Relaxed crystal structures

AgCdAlTe3 (Cm), relaxed in r2SCAN+rVV10:
{"group": "Cm", "cell": {"a": 14.828, "b": 4.427, "c": 6.434, "beta": 115.74}, "sites": [["Ag", "2a", 0, 0, 0], ["Cd", "2a", 0.3283, 0, 0.3257], ["Al", "2a", 0.6595, 0, 0.6421], ["Te", "2a", 0.1602, 0, 0.8833], ["Te", "2a", 0.5014, 0, 0.2558], ["Te", "2a", 0.8242, 0, 0.5899]]}

AgCdAlTe3 (I-42d), relaxed in r2SCAN+rVV10:
{"group": "I-42d", "cell": {"a": 6.395, "c": 37.132}, "sites": [["Cd", "4a", 0, 0, 0], ["Cd", "4b", 0, 0, 0.5], ["Al", "8c", 0, 0, 0.1644], ["Ag", "8c", 0, 0, 0.3337], ["Te", "8d", 0.2358, 0.25, 0.125], ["Te", "16e", 0.7608, 0.2644, 0.0449]]}

CdTe (F-43m), relaxed in r2SCANh:
{"group": "F-43m", "cell": {"a": 6.556}, "sites": [["Cd", "4a", 0, 0, 0], ["Te", "4c", 0.25, 0.25, 0.25]]}
